Relaxed surfaces of TiGeAl2 (I4/mmm)

Miller indices refer to the conventional cell with roughly a = 3.8 Å, c = 8.8 Å. A slab's termination, or an adsorbate's site, needn't be the most stable one. Unless it was free, the lattice is the bulk crystal's, which may come from another functional.

A (112) slab (14 Al, 7 Ge and 7 Ti atoms), relaxed in r2SCAN:
28
Lattice="5.1117 0 0 0 5.3307 0 0 0 28.3461" pbc="T T F"
Ge 1.121 0 7.019
Al 3.865 1.351 7.273
Al 3.865 3.979 7.273
Ti 1.247 2.665 7.444
Ti 5.039 0 9.637
Al 2.475 1.319 9.566
Ge 4.954 2.665 9.563
Al 2.475 4.011 9.566
Ge 3.664 0 11.867
Al 1.141 1.338 11.882
Ti 3.698 2.665 11.903
Al 1.141 3.993 11.882
Ti 2.332 0 14.173
Al 4.888 1.328 14.173
Ge 2.332 2.665 14.173
Al 4.888 4.002 14.173
Ti 0.966 2.665 16.443
Ge 1 0 16.479
Al 3.523 1.338 16.464
Al 3.523 3.993 16.464
Ti 4.737 0 18.709
Al 2.189 1.319 18.78
Ge 4.822 2.665 18.783
Al 2.189 4.011 18.78
Ti 3.417 2.665 20.902
Al 0.8 1.351 21.073
Al 0.8 3.979 21.073
Ge 3.543 0 21.327

A (110) slab (24 Al, 12 Ge and 12 Ti atoms), relaxed in r2SCAN:
48
Lattice="5.3307 0 0 0 8.7236 0 0 0 30.6922" pbc="T T F"
Al 1.333 6.543 7.501
Al 3.998 6.543 7.501
Ge 2.665 0.099 8.556
Ge 0 4.263 8.556
Ti 2.665 4.452 8.827
Ti 0 8.633 8.827
Al 1.333 2.181 9.765
Al 3.998 2.181 9.765
Al 1.333 6.543 10.095
Al 3.998 6.543 10.095
Ge 0 0.025 11.376
Ge 2.665 4.337 11.376
Ti 0 4.371 11.411
Ti 2.665 8.714 11.411
Al 1.333 2.181 12.59
Al 3.998 2.181 12.59
Al 1.333 6.543 12.728
Al 3.998 6.543 12.728
Ge 2.665 0.013 14.018
Ge 0 4.349 14.018
Ti 2.665 4.364 14.028
Ti 0 8.721 14.028
Al 1.333 2.181 15.302
Al 3.998 2.181 15.302
Al 1.333 6.543 15.39
Al 3.998 6.543 15.39
Ti 2.665 0.002 16.664
Ti 0 4.36 16.664
Ge 2.665 4.375 16.674
Ge 0 8.711 16.674
Al 1.333 2.181 17.964
Al 3.998 2.181 17.964
Al 1.333 6.543 18.102
Al 3.998 6.543 18.102
Ti 0 0.009 19.281
Ge 0 4.387 19.317
Ti 2.665 4.352 19.281
Ge 2.665 8.698 19.317
Al 1.333 2.181 20.597
Al 3.998 2.181 20.597
Al 1.333 6.543 20.927
Al 3.998 6.543 20.927
Ti 2.665 0.09 21.865
Ti 0 4.272 21.865
Ge 2.665 4.461 22.136
Ge 0 8.624 22.136
Al 1.333 2.181 23.191
Al 3.998 2.181 23.191

A (001) slab (8 Al, 4 Ge and 4 Ti atoms), relaxed in r2SCAN with the first 8 atoms held:
16
Lattice="3.7694 0 0 0 3.7694 0 0 0 29.9662" pbc="T T F"
Al 1.885 0 11.712
Al 0 1.885 11.712
Ti 0 0 13.893
Ge 1.885 1.885 13.893
Al 1.885 0 16.074
Al 0 1.885 16.074
Ge 0 0 18.254
Ti 1.885 1.885 18.254
Al 1.885 0 7.314
Al 0 1.885 7.314
Ge 0 0 9.419
Ti 1.885 1.885 9.539
Al 1.885 0 20.473
Al 0 1.885 20.473
Ti 0 0 22.593
Ge 1.885 1.885 22.863

A (114) slab (28 Al, 14 Ge and 14 Ti atoms), relaxed in r2SCAN:
56
Lattice="5.3307 0 0 0 13.7756 0 0 0 26.5151" pbc="T T F"
Al 1.322 5.338 7.241
Al 4.009 5.338 7.241
Ge 0 7.606 7.903
Ge 2.665 0.761 8.157
Ti 2.665 7.517 8.297
Ti 0 0.594 8.361
Al 1.308 3.07 8.903
Al 4.023 3.07 8.903
Al 1.374 9.926 8.966
Al 3.957 9.926 8.966
Ge 0 12.083 9.452
Ge 2.665 5.408 9.766
Ti 0 5.491 9.886
Ti 2.665 12.376 9.855
Al 1.328 1.022 10.709
Al 4.003 1.022 10.709
Al 1.32 7.908 10.701
Al 4.011 7.908 10.701
Ge 0 3.408 11.5
Ge 2.665 10.298 11.475
Ti 2.665 3.444 11.563
Ti 0 10.325 11.567
Al 1.333 5.861 12.407
Al 3.997 5.861 12.407
Al 1.321 12.744 12.387
Al 4.01 12.744 12.387
Ti 0 1.399 13.258
Ge 2.665 1.399 13.258
Ge 0 8.286 13.258
Ti 2.665 8.286 13.258
Al 1.321 3.829 14.129
Al 4.01 3.829 14.129
Al 1.333 10.712 14.108
Al 3.997 10.712 14.108
Ti 0 6.248 14.948
Ge 2.665 6.275 15.041
Ti 2.665 13.128 14.952
Ge 0 13.165 15.015
Al 1.328 1.775 15.806
Al 4.003 1.775 15.806
Al 1.32 8.665 15.814
Al 4.011 8.665 15.814
Ti 0 11.081 16.63
Ti 2.665 4.197 16.66
Ge 2.665 11.165 16.749
Ge 0 4.489 17.063
Al 1.374 6.647 17.549
Al 3.957 6.647 17.549
Al 1.308 13.503 17.612
Al 4.023 13.503 17.612
Ti 0 2.203 18.154
Ti 2.665 9.056 18.218
Ge 2.665 2.037 18.359
Ge 0 8.967 18.612
Al 1.322 11.235 19.274
Al 4.009 11.235 19.274
